Relaxed structures: amorphous La88Si12 oxynitride with 18% N

A learned potential made each cell by melting and quenching, and DFT then relaxed it at 0 K.

A cell of the glass, with its volume free (La37N11O49Si5), relaxed in r2SCAN+rVV10:
102
Lattice="11.9477 0 0 0 11.9477 0 0 0 11.9477" pbc="T T T"
O 7.478 7.911 0.104
La 2.907 6.196 0.19
O 10.202 7.413 0.41
O 5.095 2.319 0.739
O 0.758 6.233 0.668
La 10.588 0.471 1.039
La 11.92 3.978 1.04
La 9.133 9.263 1.014
O 2.939 11.481 1.255
La 7.514 2.288 1.579
O 4.628 5.362 1.624
N 2.861 8.12 1.789
O 1.24 1.887 1.945
La 6.249 7.11 1.923
La 0.417 8.394 1.948
O 9.872 2.471 2.037
N 11.759 10.881 2.337
La 3.506 3.222 2.374
La 4.402 9.829 2.379
O 7.082 9.443 2.475
O 6.18 11.907 2.467
O 8.834 11.421 2.753
O 7.772 5.926 2.973
O 1.627 4.579 3.097
O 10.934 4.835 3.119
Si 7.331 10.917 3.138
O 10.127 8.626 3.195
La 1.719 11.899 3.182
La 3.204 6.494 3.75
O 5.148 7.806 3.934
Si 0.36 5.062 4.039
O 0.524 6.739 4.048
N 7.276 2.452 4.058
La 9.674 6.619 4.139
O 3.195 1.772 4.205
La 9.841 2.84 4.336
O 4.305 4.472 4.432
La 10.562 10.64 4.367
La 5.317 0.833 4.639
La 6.663 4.553 4.606
N 3.645 10.642 4.643
O 7.055 10.874 4.766
O 0.948 9.836 5.037
O 11.205 1.117 5.257
N 0.062 4.303 5.497
La 1.353 2.246 5.744
O 8.868 4.784 5.653
Si 2.34 10.464 5.808
O 2.641 6.41 6.024
La 5.202 8.856 5.995
O 10.423 7.24 6.321
La 0.8 7.652 6.266
O 9.934 10.701 6.714
N 1.873 11.889 6.658
O 2.799 9.174 6.776
O 5.687 0.544 6.941
O 6.126 4.103 6.938
La 3.889 4.576 6.866
O 5.152 6.801 7.079
La 7.658 11.096 7.261
La 10.572 4.877 7.466
N 7.29 8.86 7.612
O 2.649 2.636 7.707
La 11.326 0.337 7.825
La 7.2 6.079 7.907
La 7.136 2.338 7.957
La 9.691 8.65 7.984
La 3.649 0.526 8.158
O 11.522 2.722 8.208
O 0.65 6.064 8.399
La 3.196 7.287 8.54
O 8.524 4.038 8.696
N 9.081 0.726 8.874
O 11.657 9.324 9.102
O 9.43 6.732 9.168
O 4.234 9.235 9.311
La 1.469 3.961 9.441
N 3.518 5.053 9.359
O 5.658 2.118 9.637
O 7.262 10.974 9.928
O 6.46 6.199 10.042
La 6.293 8.801 10.126
O 0.628 11.541 10.225
La 9.681 2.739 10.337
Si 8.692 11.783 10.323
O 3.564 0.173 10.411
La 11.77 7.072 10.549
O 2.177 7.682 10.546
Si 11.552 10.276 10.458
O 10.938 4.747 10.841
N 9.925 10.648 10.824
La 5.297 4.03 10.862
La 2.809 9.868 11.14
La 8.618 5.942 11.253
La 5.651 0.279 11.535
O 11.644 2.053 11.481
N 8.337 0.846 11.677
O 0.255 9.368 11.664
La 1.903 1.244 11.759
O 7.638 3.922 11.803
O 2.292 3.691 11.851
O 5.087 9.913 11.946

A cell of the glass, with its volume free (La37N11O49Si5), relaxed in r2SCAN+rVV10:
102
Lattice="12.0408 0 0 0 12.0408 0 0 0 12.0408" pbc="T T T"
La 11.84 10.251 -0.001
O 8.173 6.642 0.237
O 1.049 2.535 0.565
O 4.512 5.091 0.622
La 5.62 10.058 0.739
O 1.793 5.315 0.935
N 7.166 3.153 0.991
O 1.545 8.598 1.022
La 8.997 4.546 1.186
O 11.054 5.799 1.376
La 2.625 0.948 1.488
O 10.115 2.346 1.565
O 0.793 11.511 1.639
O 5.382 7.896 1.653
La 7.919 1.096 1.827
La 9.832 7.741 1.805
O 10.054 10.409 1.832
La 3.3 6.745 2.092
N 7.323 10.572 2.242
La 5.281 3.506 2.275
La 0.609 4.011 2.593
La 11.259 0.652 2.915
O 3.209 2.723 3.022
Si 8.85 10.567 3.041
O 8.509 5.809 3.14
La 1.607 9.815 3.133
N 3.411 11.398 3.409
O 6.284 1.557 3.503
O 5.138 5.647 3.518
O 11.616 8.178 3.497
O 2.029 5.463 3.646
La 6.712 7.342 3.645
N 9.063 0.055 3.826
N 9.101 9.2 4.096
La 5.655 11.14 4.074
N 0.618 1.917 4.231
O 2.711 8.048 4.224
Si 10.751 9.118 4.556
O 11.596 10.535 4.634
O 11.442 4.89 4.683
La 2.884 1.235 4.898
La 3.67 4.827 5.136
La 0.758 6.729 5.173
O 6.04 9.022 5.184
La 9.226 4.981 5.28
La 6.725 1.932 5.89
O 9.741 2.602 5.91
La 10.113 0.289 6.048
O 4.485 2.886 6.013
O 7.698 6.681 6.003
O 10.789 8.27 5.97
O 5.152 0.085 6.106
La 3.936 8.622 6.246
La 0.123 3.113 6.342
O 1.786 4.876 6.565
O 7.529 3.956 6.651
La 8.209 8.686 6.711
O 4.33 6.396 6.794
O 1.839 1.492 7.087
O 1.738 7.946 7.153
O 8.24 0.4 7.43
O 10.804 4.709 7.821
La 6.232 5.366 7.872
O 10.967 10.972 7.857
La 3.689 2.493 8.231
La 11.758 8.746 8.178
O 11.12 1.74 8.311
La 5.688 11.685 8.339
O 5.987 2.096 8.366
La 9.078 2.956 8.38
N 4.737 9.29 8.408
La 2.535 6.097 8.482
O 9.564 8.242 8.534
La 0.788 0.181 8.807
O 7.303 9.972 8.936
O 6.855 7.39 8.971
Si 11.634 4.911 9.218
O 4.246 4.566 9.346
Si 6.123 8.844 9.318
N 3.465 0.335 9.44
O 11.958 6.519 9.366
O 1.026 4.143 9.459
La 9.186 11.602 9.484
O 7.556 4.751 9.772
O 0.956 9.936 9.873
La 9.157 6.732 10.113
La 3.186 9.393 10.288
N 8.776 1.639 10.428
O 10.57 4.523 10.42
O 2.713 7.1 10.593
O 11.302 0.05 10.746
La 6.575 2.63 10.753
O 5.86 0.085 10.863
N 5.657 8.753 10.94
Si 4.225 0.478 10.973
La 11.004 2.231 11.363
La 2.816 3.966 11.437
La 5.921 6.501 11.555
O 10.638 8.218 11.661
N 4.136 1.988 11.794
La 0.578 6.822 11.79
O 3.614 11.286 11.968

A cell of the glass, with its volume free (La36N10O49Si5), relaxed in r2SCAN+rVV10:
100
Lattice="12.0015 0 0 0 12.0015 0 0 0 12.0015" pbc="T T T"
La 1.769 7.167 0.007
N 0.358 4.778 0.069
La 6.925 11.309 0.167
O 2.601 3.125 0.403
O 9.725 5.033 0.563
La 10.17 7.406 0.631
La 5.642 7.97 0.634
O 6.862 3.52 0.845
N 4.98 0.468 1.379
N 3.23 8.812 1.449
La 4.824 4.838 1.57
La 9.059 2.948 1.799
O 2.684 5.725 1.803
O 0.334 7.303 1.752
La 0.893 10.082 1.759
O 8.234 0.677 1.862
O 10.53 9.379 2.025
O 6.722 9.525 1.965
O 1.016 0.439 2.194
La 2.938 1.766 2.431
La 0.491 4.798 2.527
La 4.55 10.543 2.758
N 5.455 6.535 3.068
La 8.836 10.627 3.065
O 10.96 3.023 3.242
La 6.318 1.389 3.285
O 4.765 3.195 3.262
O 10.371 5.782 3.37
La 2.99 7.398 3.42
O 1.261 9.141 3.93
La 11.21 7.792 3.985
O 3.961 0.341 4.063
O 6.684 11.121 4.126
O 8.057 3.196 4.229
La 11.959 1.172 4.406
O 1.807 2.781 4.413
O 1.259 6.023 4.419
La 6.625 8.001 4.445
O 8.965 8.827 4.622
O 10.048 11.703 4.86
La 5.902 4.353 5.085
La 9.891 4.412 5.099
N 4.391 8.812 5.48
O 6.174 1.578 5.786
La 3.448 1.539 5.944
O 1.409 11.852 5.862
O 7.204 6.36 5.967
La 8.659 1.266 6.08
O 10.748 2.427 6.126
La 1.903 4.617 6.114
La 1.576 9.469 6.146
O 4.078 3.835 6.329
O 11.552 8.006 6.253
La 5.879 10.988 6.277
La 9.866 9.827 6.601
O 8.019 11.228 7.124
O 6.877 4.216 7.246
Si 4.329 8.452 7.187
O 0.04 4.943 7.344
O 9.276 5.464 7.318
Si 7.658 5.643 7.389
O 4.01 6.891 7.583
O 4.484 0.244 7.652
O 1.795 2.267 7.68
O 5.72 9.077 7.886
O 3.157 9.407 7.945
O 11.933 9.989 7.976
La 1.046 11.951 8.206
La 6.121 2.132 8.253
O 8.68 2.096 8.258
La 11.051 6.767 8.404
La 11.142 3.09 8.467
O 9.513 8.54 8.533
O 7.145 6.342 8.778
Si 2.429 2.313 9.249
O 3.896 3.042 9.226
La 4.658 5.343 9.248
N 11.21 0.568 9.516
La 7.463 8.721 9.528
La 4.264 11.046 9.658
N 2.543 0.757 9.971
N 1.195 3.168 10.046
O 6.3 3.668 9.982
O 10.383 4.887 10.028
La 10.963 10.011 10.139
La 9.024 1.03 10.206
N 6.095 0.619 10.292
O 8.764 10.652 10.71
O 2.742 5.334 10.806
O 11.614 7.766 10.829
La 7.724 5.094 11.014
O 5.73 9.611 10.995
Si 1.745 4.118 11.32
O 5.488 5.977 11.422
La 5.055 2.229 11.494
Si 10.81 4.259 11.517
O 8.02 7.458 11.55
La 0.525 1.156 11.559
N 10.352 2.609 11.624
O 0.522 10.794 11.629

A cell of the glass, with its volume free (La37N11O49Si5), relaxed in r2SCAN+rVV10:
102
Lattice="12.0882 0 0 0 12.0882 0 0 0 12.0882" pbc="T T T"
La 11.038 5.095 0.063
O 0.923 7.857 0.092
O 9.816 7.141 0.154
O 2.957 11.358 0.415
O 3.666 6.765 0.745
La 10.964 8.986 1.022
La 7.845 11.199 0.973
La 9.678 2.148 1.161
O 8.94 4.47 1.282
O 6.588 6.33 1.344
La 4.707 0.824 1.421
O 4.047 3.105 1.745
La 5.264 8.342 1.932
O 6.992 1.594 2.123
La 1.694 6.746 2.212
O 9.585 0.105 2.27
O 11.746 5.604 2.313
La 6.395 3.938 2.387
La 8.565 6.843 2.463
N 8.975 9.257 2.532
La 2.152 10.511 2.523
N 6.329 10.425 2.577
O 0.361 8.645 2.791
O 3.255 8.426 3.193
N 3.505 0.308 3.424
Si 7.545 9.53 3.535
O 10.433 2.515 3.922
La 3.09 3.103 3.904
N 6.751 7.999 3.9
La 10.573 10.757 3.954
La 8.373 1.356 4.094
N 4.918 4.408 4.264
La 10.674 4.772 4.263
O 7.58 3.456 4.402
O 2.422 5.843 4.46
O 9.223 6.426 4.618
N 0.934 10.814 4.591
La 5.558 11.332 4.707
La 4.871 6.679 4.958
N 7.963 10.436 4.957
O 0.92 3.746 5.18
La 1.118 8.535 5.24
Si 1.493 5.217 5.641
O 10.105 0.158 5.706
La 2.602 12.055 5.7
O 6.724 1.018 5.813
O 0.194 6.208 5.773
O 10.965 9.212 5.803
La 8.86 8.247 6.027
O 3.64 2.286 6.117
La 5.906 3.239 6.074
La 11.254 2.125 6.216
N 4.177 10.322 6.239
O 10.113 4.07 6.849
O 3.413 7.734 6.75
O 5.851 5.634 6.913
O 0.924 0.877 6.996
O 2.155 5.045 7.128
La 8.072 11.774 7.248
Si 3.444 9.307 7.341
La 11.708 10.962 7.274
O 1.786 9.664 7.479
O 9.839 6.861 7.706
La 8.222 5.139 7.892
La 2.311 2.615 8.1
La 11.7 5.428 8.062
O 8.407 9.604 8.095
O 10.183 0.458 8.401
La 4.097 6.049 8.383
O 0.158 3.207 8.537
O 7.71 2.953 8.618
O 4.081 9.316 8.865
O 6.407 11.693 9.006
O 3.804 3.961 9.199
O 11.31 9.688 9.255
O 7.502 7.091 9.53
La 10.088 2.66 9.607
La 6.671 9.335 9.626
La 9.757 7.803 9.802
O 1.848 11.866 9.77
O 0.238 6.855 9.917
N 9.708 4.983 10.002
La 1.235 9.655 10.191
La 6.7 1.696 10.368
O 2.77 7.323 10.417
La 4.16 11.418 10.375
La 10.013 11.372 10.448
O 5.023 6.128 10.647
O 3.678 1.642 11.122
Si 1.356 6.73 11.075
O 8.555 9.714 11.147
N 8.782 1.216 11.262
La 7.472 5.508 11.389
Si 4.169 7.284 11.383
O 4.919 8.71 11.504
La 3.864 3.953 11.584
La 1.213 0.792 11.693
O 1.502 5.278 11.748
O 11.445 2.602 11.791
O 6.165 3.621 11.752
O 5.938 11.813 11.778
N 11.969 10.915 11.892

A cell of the glass, with its volume free (La37N11O49Si5), relaxed in r2SCAN+rVV10:
102
Lattice="11.9806 0 0 0 11.9806 0 0 0 11.9806" pbc="T T T"
O 11.244 2.853 0.205
La 0.409 0.315 0.314
O 7.475 6.525 0.33
O 10.532 11.089 0.307
O 8.16 9.401 0.424
O 3.831 8.05 0.515
La 9.865 5.186 0.646
La 2.494 6.194 0.696
Si 0.655 3.564 0.753
La 8.267 11.6 0.846
La 3.871 2.608 0.907
La 6.519 4.72 1.404
O 1.437 2.361 1.561
O 10.18 7.337 1.579
O 5.759 10.283 1.598
O 6.068 2.341 1.652
N 0.233 4.826 1.788
O 3.977 4.699 1.925
La 2.108 9.286 1.928
O 3.507 0.362 1.976
La 8.218 8.235 2.54
O 8.835 1.23 2.599
O 8.804 4.415 2.585
O 2.22 6.874 2.806
Si 5.206 10.13 3.16
La 10.555 2.861 3.273
O 6.629 6.236 3.309
La 11.817 6.832 3.329
N 3.737 9.341 3.402
N 8.877 10.51 3.378
Si 3.736 0.538 3.631
La 2.206 4.083 3.666
Si 9.135 0.13 3.783
La 6.385 1.956 3.808
O 0.651 9.021 3.902
O 6.281 9.039 3.88
La 4.446 7.057 3.981
N 5.242 11.654 4.002
N 3.957 2.178 4.106
O 2.422 11.827 4.346
O 10.63 0.473 4.383
O 9.662 7.552 4.53
O 0.423 2.904 4.694
La 8.275 5.526 4.805
O 8.016 0.586 4.943
La 10.695 9.869 4.963
O 0.625 5.526 5.066
O 9.653 3.595 5.224
O 3.58 4.965 5.296
La 2.44 9.75 5.555
La 7.123 10.414 5.562
La 0.903 0.986 5.767
O 6.879 3.606 5.962
N 3.684 7.794 6.113
O 0.329 10.788 6.393
La 4.389 3.212 6.558
La 11.31 4.192 6.668
La 2.14 6.206 6.763
La 8.774 1.481 7.003
N 9.195 10.182 7.012
N 8.037 5.896 7.25
O 2.797 1.423 7.372
O 11.215 1.766 7.353
Si 7.271 4.366 7.432
O 5.942 10.2 7.482
O 11.663 6.403 7.631
La 9.73 7.932 7.836
O 6.383 1.02 8.007
O 2.807 4.242 8.042
O 2.978 10.035 8.015
La 4.746 8.351 8.139
O 8.434 3.43 8.257
N 5.879 4.251 8.424
La 4.347 11.88 8.353
La 11.137 11.266 8.486
O 11.899 3.899 9.079
O 2.587 7.011 9.193
La 7.578 10.739 9.225
N 9.139 0.561 9.259
La 1.807 2.425 9.288
N 11.51 9.085 9.411
O 8.296 8.432 9.623
La 4.212 5.159 9.748
La 0.29 6.09 9.787
La 7.799 5.942 9.894
O 5.632 6.949 9.912
La 10.199 2.529 9.968
O 0.259 0.882 10.12
La 6.645 2.35 10.09
La 1.829 9.153 10.071
O 4.974 9.975 10.169
O 3.825 1.353 10.443
O 10.113 6.322 10.535
O 6.661 0.168 11.157
O 8.347 3.804 11.171
O 5.246 3.96 11.397
O 1.728 4.004 11.5
La 10.31 8.697 11.482
La 5.999 8.386 11.731
O 0.862 7.729 11.828
O 2.058 10.721 11.876
La 4.454 11.465 11.905

A cell of the glass, with its volume free (La37N11O49Si5), relaxed in r2SCAN+rVV10:
102
Lattice="11.9847 0 0 0 11.9847 0 0 0 11.9847" pbc="T T T"
O 4.948 0.383 0.227
O 2.619 6.798 0.324
O 10.86 7.805 0.348
O 10.352 2.061 0.378
La 6.34 6.812 0.39
Si 8.997 10.585 0.51
O 4.991 4.845 0.682
La 2.879 1.175 0.898
La 2.341 4.582 1.129
N 7.906 11.768 1.149
La 11.582 0.079 1.181
O 0.765 9.587 1.175
Si 11.308 8.879 1.521
La 3.159 8.782 1.571
O 5.526 8.86 1.629
N 10.128 10.088 1.69
La 6.263 1.493 1.798
N 1.151 2.475 2.095
O 10.676 5.044 2.159
O 4.065 2.754 2.27
La 9.14 6.927 2.313
O 6.886 6.394 2.656
O 2.701 11.416 2.662
La 10.937 2.762 2.834
O 11.335 8.065 2.954
La 5.274 4.66 3.174
O 4.091 6.958 3.378
O 5.262 0.195 3.478
O 2.199 5.22 3.467
O 10.91 0.389 3.569
O 6.95 3.149 3.662
La 8.946 11.032 3.74
Si 3.823 11.491 3.858
La 6.013 8.336 3.998
O 8.317 8.708 3.953
La 2.229 2.742 4.181
La 11.82 5.78 4.271
Si 2.801 6.551 4.259
O 1.684 7.726 4.32
La 0.704 10.001 4.393
O 4.058 9.955 4.365
O 9.46 6.067 4.577
N 11.98 3.432 4.839
O 3.233 0.418 5.123
O 4.414 3.562 5.074
N 8.229 0.585 5.503
La 5.995 1.64 5.461
La 7.865 4.671 5.523
O 10.557 10.046 5.508
O 6.218 6.345 5.748
O 3.01 6.11 5.802
La 9.449 8.001 5.913
La 10.223 1.522 6.09
O 6.427 9.442 6.347
O 11.526 6.809 6.51
N 1.417 9.99 6.488
O 9.382 3.515 6.8
La 4.139 10.378 6.846
La 4.411 4.627 7.052
O 5.698 0.225 7.216
La 1.727 7.681 7.166
La 1.972 1.041 7.31
O 6.447 3.493 7.317
La 7.787 11.22 7.613
La 6.552 7.679 7.691
O 8.443 6.07 7.809
La 11.306 10.189 7.833
La 10.831 4.885 7.851
O 4.089 8.215 7.931
N 3.379 2.746 8.008
O 9.877 0.306 8.125
O 8.917 9.026 8.068
O 0.246 2.904 8.491
N 3.345 11.767 8.693
O 0.509 11.897 8.707
O 2.118 6.14 9.026
La 4.989 1.297 9.233
La 7.523 4.328 9.243
O 0.683 8.811 9.27
La 2.065 3.895 9.576
O 6.946 11.834 9.819
La 11.204 1.362 9.862
O 9.399 3.207 9.89
O 10.779 6.091 9.872
O 5.097 4.996 10.029
La 3.988 7.399 10.118
O 6.364 7.873 10.089
La 2.005 10.676 10.191
La 9.082 7.758 10.286
La 0.674 7.115 10.897
La 8.269 1.277 11.098
N 6.44 2.871 11.166
O 3.609 3.118 11.282
Si 5.101 3.895 11.308
N 3.674 9.35 11.342
O 9.937 11.343 11.315
O 1.075 0.534 11.421
O 0.748 4.703 11.459
La 5.912 10.324 11.638
La 10.318 4.529 11.757
N 8.399 6.057 11.769
O 8.181 9.293 11.886
